Relaxed crystal structures

La2Cu2Tl (Cmmm), relaxed in r2SCAN:
{"group": "Cmmm", "cell": {"a": 4.449, "b": 14.611, "c": 3.8}, "sites": [["La", "4i", 0, 0.1324, 0], ["Cu", "4j", 0, 0.2933, 0.5], ["Tl", "2c", 0.5, 0, 0.5]]}

La2Cu2Tl (P4/mbm), relaxed in r2SCAN:
{"group": "P4/mbm", "cell": {"a": 7.913, "c": 3.924}, "sites": [["La", "4h", 0.1792, 0.6792, 0.5], ["Cu", "4g", 0.3872, 0.8872, 0], ["Tl", "2a", 0, 0, 0]]}

Y2Cu2Tl (Cmmm), relaxed in r2SCAN:
{"group": "Cmmm", "cell": {"a": 4.181, "b": 14.045, "c": 3.675}, "sites": [["Y", "4i", 0, 0.1337, 0], ["Cu", "4j", 0, 0.2966, 0.5], ["Tl", "2c", 0.5, 0, 0.5]]}

La2Cu2Tl (Cmmm), relaxed in PBEsol:
{"group": "Cmmm", "cell": {"a": 4.39, "b": 14.395, "c": 3.732}, "sites": [["La", "4i", 0, 0.133, 0], ["Cu", "4j", 0, 0.2949, 0.5], ["Tl", "2c", 0.5, 0, 0.5]]}

Pt2Cu5 (C2/m), relaxed in r2SCAN:
{"group": "C2/m", "cell": {"a": 8.182, "b": 3.791, "c": 5.805, "beta": 98.37}, "sites": [["Pt", "4i", 0.2911, 0, 0.8466], ["Cu", "2a", 0, 0, 0], ["Cu", "4i", 0.137, 0, 0.429], ["Cu", "4i", 0.4246, 0, 0.2961]]}

TiCu (P4/nmm), relaxed in PBEsol:
{"group": "P4/nmm", "origin": 2, "cell": {"a": 2.967, "c": 19.075}, "sites": [["Ti", "2c", 0.25, 0.25, 0.0502], ["Ti", "2c", 0.25, 0.25, 0.8474], ["Ti", "2c", 0.25, 0.25, 0.2485], ["Cu", "2c", 0.25, 0.25, 0.6707], ["Cu", "2c", 0.25, 0.25, 0.398], ["Cu", "2c", 0.25, 0.25, 0.5343]]}

TiCu (P4/nmm), relaxed in PBEsol:
{"group": "P4/nmm", "origin": 2, "cell": {"a": 3.077, "c": 5.838}, "sites": [["Ti", "2c", 0.25, 0.25, 0.1451], ["Cu", "2c", 0.25, 0.25, 0.6097]]}

Cu2GeTe3 (Imm2), relaxed in r2SCAN:
{"group": "Imm2", "cell": {"a": 4.298, "b": 12.684, "c": 5.953}, "sites": [["Cu", "4d", 0, 0.3325, 0], ["Ge", "2a", 0, 0, 0.024], ["Te", "2b", 0, 0.5, 0.2438], ["Te", "4d", 0, 0.1726, 0.2662]]}
